Relaxed structures: Fm-3m Au(110) on P4/nmm AcOBr(001)

3 cells of Au(110) on 2 of AcOBr(001), with [001] along [100]; the film is strained by +4.5% and −1.5% in the plane and −2.0% along its normal. The learned potential PET-MAD placed the film on the substrate, for up to three pairs of terminations. DFT then relaxed up to 6 Å on each side of the interface, with the rest of the substrate held and the rest of the film rigid, and the same atoms of each slab alone.

The interface (Ac12Au24Br12O12), relaxed in r2SCAN+rVV10:
60
Lattice="4.2947 0 0 0 8.5895 0 0 0 46.08" pbc="T T F"
Br 2.14 0.006 6.788
Br 2.14 4.301 6.788
Ac 0.003 2.153 8.345
Ac 0.003 6.448 8.345
O 0.008 0.003 9.572
O 2.153 2.152 9.572
O 0.008 4.298 9.572
O 2.153 6.447 9.572
Ac 2.152 0.003 10.816
Ac 2.152 4.298 10.816
Br 0 2.147 12.276
Br 0 6.442 12.276
Br 2.147 0 14.297
Br 2.147 4.295 14.297
Ac 0 2.147 15.788
Ac 0 6.442 15.788
O 0 0 17.035
O 2.147 2.147 17.035
O 0 4.295 17.035
O 2.147 6.442 17.035
Ac 2.147 0 18.282
Ac 2.147 4.295 18.282
Br 0 2.147 19.773
Br 0 6.442 19.773
Br 2.147 0 21.794
Br 2.147 4.295 21.794
Ac 0.001 2.147 23.277
Ac 0.001 6.442 23.273
O 0 0 24.518
O 2.148 2.147 24.523
O 0 4.295 24.516
O 2.148 6.442 24.515
Ac 2.148 4.299 25.76
Ac 2.148 8.585 25.761
Br 0.001 2.149 27.249
Br 0.001 6.44 27.243
Au 2.135 2.179 29.603
Au 2.135 5.03 29.651
Au 2.135 7.915 29.653
Au 4.281 0.737 30.855
Au 4.281 3.604 30.855
Au 4.281 6.465 30.881
Au 2.13 2.132 32.377
Au 2.13 4.998 32.414
Au 2.13 7.856 32.416
Au 4.277 0.699 33.762
Au 4.277 3.545 33.761
Au 4.277 6.417 33.771
Au 2.13 2.117 35.234
Au 2.13 4.98 35.234
Au 2.13 7.843 35.234
Au 4.277 0.686 36.591
Au 4.277 3.549 36.591
Au 4.277 6.412 36.591
Au 2.131 2.116 38.2
Au 2.131 4.979 38.2
Au 2.131 7.842 38.2
Au 4.28 0.683 39.371
Au 4.28 3.546 39.371
Au 4.28 6.41 39.371

The strained slab of Fm-3m Au(110) alone (Au24), relaxed in r2SCAN+rVV10:
24
Lattice="4.2947 0 0 0 8.5895 0 0 0 23.04" pbc="T T F"
Au 2.129 2.13 6.687
Au 2.129 4.993 6.687
Au 2.129 7.856 6.687
Au 4.276 0.698 7.846
Au 4.276 3.561 7.846
Au 4.276 6.425 7.846
Au 2.126 2.128 9.438
Au 2.126 4.991 9.438
Au 2.126 7.854 9.438
Au 4.272 0.696 10.778
Au 4.272 3.56 10.778
Au 4.272 6.423 10.778
Au 2.125 2.128 12.261
Au 2.125 4.991 12.261
Au 2.125 7.854 12.261
Au 4.272 0.697 13.617
Au 4.272 3.56 13.617
Au 4.272 6.423 13.617
Au 2.126 2.127 15.226
Au 2.126 4.99 15.226
Au 2.126 7.853 15.226
Au 4.275 0.694 16.398
Au 4.275 3.558 16.398
Au 4.275 6.421 16.398
